Relaxed point defects in Zr6C3O2 (C2/m)

Each is one defect in a periodic cell, named by the atoms that it adds and removes. Nearby atoms may have rearranged, and its site needn't be the most stable one. Unless it was free, the lattice is the bulk crystal's, which may come from another functional.

One interstitial I atom (C18IO12Zr36), relaxed in r2SCAN with the lattice free:
67
Lattice="0 9.9696 0 6.7196 -4.9848 5.4481 3.8254 0 -10.8867" pbc="T T T"
C 3.88 3.398 -10.819
C 3.88 6.57 -10.819
Zr 4.783 1.695 -9.608
Zr 4.884 4.984 -9.621
Zr 4.783 8.273 -9.608
O 2.924 1.669 -8.184
O 5.799 3.331 -8.154
O 5.799 6.637 -8.154
O 2.924 8.298 -8.184
Zr 3.849 -0.001 -6.757
Zr 6.751 -1.706 -6.735
Zr 6.751 1.704 -6.735
Zr 3.843 3.284 -6.741
Zr 3.843 6.684 -6.741
Zr 6.523 4.984 -6.497
C 2.003 -0.001 -5.579
C 4.807 -1.661 -5.475
C 4.807 1.658 -5.475
C 7.665 -3.313 -5.394
C 7.676 -0.001 -5.446
C 7.665 3.311 -5.394
C 4.704 4.984 -5.375
C 10.535 4.984 -5.426
Zr 5.795 -0.001 -4.212
Zr 2.864 1.699 -4.212
Zr 2.858 4.984 -4.196
Zr 8.683 4.984 -4.157
Zr 2.864 8.269 -4.212
Zr 8.613 -1.672 -4.118
Zr 8.613 1.67 -4.118
Zr 5.693 3.251 -4.132
Zr 5.693 6.717 -4.132
O 6.713 -1.63 -2.753
O 6.713 1.627 -2.753
O 3.783 3.313 -2.769
O 3.783 6.654 -2.769
Zr 7.734 -3.253 -1.373
Zr 4.814 -1.672 -1.387
Zr 4.814 1.67 -1.387
Zr 7.734 3.251 -1.373
Zr 1.823 -0.001 -1.332
Zr 7.632 -0.001 -1.293
Zr 1.925 3.288 -1.345
Zr 4.744 4.984 -1.348
Zr 1.925 6.68 -1.345
C 2.827 -1.587 -0.134
C 5.751 -0.001 -0.06
C 2.827 1.585 -0.134
C 5.761 3.311 -0.111
C 2.892 4.984 -0.079
C 5.761 6.657 -0.111
C 8.62 -1.661 -0.03
C 8.62 1.658 -0.03
Zr 6.904 4.984 0.992
Zr 3.747 3.132 1.064
Zr 3.747 6.836 1.064
Zr 6.676 -1.706 1.23
Zr 3.868 -0.001 1.175
Zr 6.676 1.704 1.23
O 7.628 -3.333 2.649
O 7.628 3.331 2.649
O 4.801 -1.637 2.691
O 4.801 1.634 2.691
I 4.801 4.984 2.691
Zr 5.734 -0.001 4.207
Zr 5.854 -3.134 4.318
Zr 5.854 3.132 4.318
